Relaxed surfaces of Zr5O16Ba6Pb10S10 (I4/mmm)

Miller indices refer to the conventional cell with roughly a = 4.2 Å, c = 107.1 Å. A slab's termination, or an adsorbate's site, needn't be the most stable one. Unless it was free, the lattice is the bulk crystal's, which may come from another functional.

A (001) slab (6 Ba, 16 O, 10 Pb, 10 S and 5 Zr atoms), relaxed in r2SCAN with the first 39 atoms held:
47
Lattice="4.2114 0 0 0 4.2114 0 0 0 66.3547" pbc="T T F"
O 2.106 2.106 13.699
Ba 0 0 13.883
O 2.106 0 15.812
O 0 2.106 15.812
Zr 2.106 2.106 15.775
Ba 0 0 17.936
O 2.106 2.106 17.909
O 2.106 0 20.009
O 0 2.106 20.009
Zr 2.106 2.106 20.004
Ba 0 0 22.114
O 2.106 2.106 22.11
O 2.106 0 24.211
O 0 2.106 24.211
Zr 2.106 2.106 24.211
Ba 0 0 26.308
O 2.106 2.106 26.311
O 2.106 0 28.412
O 0 2.106 28.412
Zr 2.106 2.106 28.417
Ba 0 0 30.486
O 2.106 2.106 30.513
O 2.106 0 32.609
O 0 2.106 32.609
Zr 2.106 2.106 32.646
Ba 0 0 34.539
O 2.106 2.106 34.723
Pb 2.106 2.106 37.455
S 0 0 37.615
S 2.106 2.106 40.437
Pb 0 0 40.521
S 0 0 43.548
Pb 2.106 2.106 43.511
Pb 0 0 46.487
S 2.106 2.106 46.463
S 0 0 49.515
Pb 2.106 2.106 49.498
Pb 0 0 52.468
S 2.106 2.106 52.45
Pb 0 0 7.965
S 2.106 2.106 8.112
S 0 0 10.699
Pb 2.106 2.106 10.896
Pb 2.106 2.106 55.61
S 0 0 55.688
Pb 0 0 58.439
S 2.106 2.106 58.365

A (001) slab (6 Ba, 16 O, 10 Pb, 10 S and 5 Zr atoms), relaxed in r2SCAN:
47
Lattice="4.2114 0 0 0 4.2114 0 0 0 66.4095" pbc="T T F"
Pb 2.106 2.106 7.987
S 0 0 8.065
S 2.106 2.106 10.734
Pb 0 0 10.816
S 0 0 13.994
Pb 2.106 2.106 13.977
Pb 0 0 16.867
S 2.106 2.106 16.901
S 0 0 19.837
Pb 2.106 2.106 19.99
O 2.106 2.106 22.691
Ba 0 0 22.886
O 2.106 0 24.811
O 0 2.106 24.811
Zr 2.106 2.106 24.771
Ba 0 0 26.932
O 2.106 2.106 26.904
O 2.106 0 29.004
O 0 2.106 29.004
Zr 2.106 2.106 28.999
Ba 0 0 31.108
O 2.106 2.106 31.104
O 2.106 0 33.205
O 0 2.106 33.205
Zr 2.106 2.106 33.205
Ba 0 0 35.301
O 2.106 2.106 35.305
O 2.106 0 37.406
O 0 2.106 37.406
Zr 2.106 2.106 37.411
Ba 0 0 39.477
O 2.106 2.106 39.506
O 2.106 0 41.598
O 0 2.106 41.598
Zr 2.106 2.106 41.638
Ba 0 0 43.524
O 2.106 2.106 43.718
Pb 2.106 2.106 46.419
S 0 0 46.572
Pb 0 0 49.542
S 2.106 2.106 49.508
S 0 0 52.415
Pb 2.106 2.106 52.433
Pb 0 0 55.593
S 2.106 2.106 55.675
S 0 0 58.344
Pb 2.106 2.106 58.422
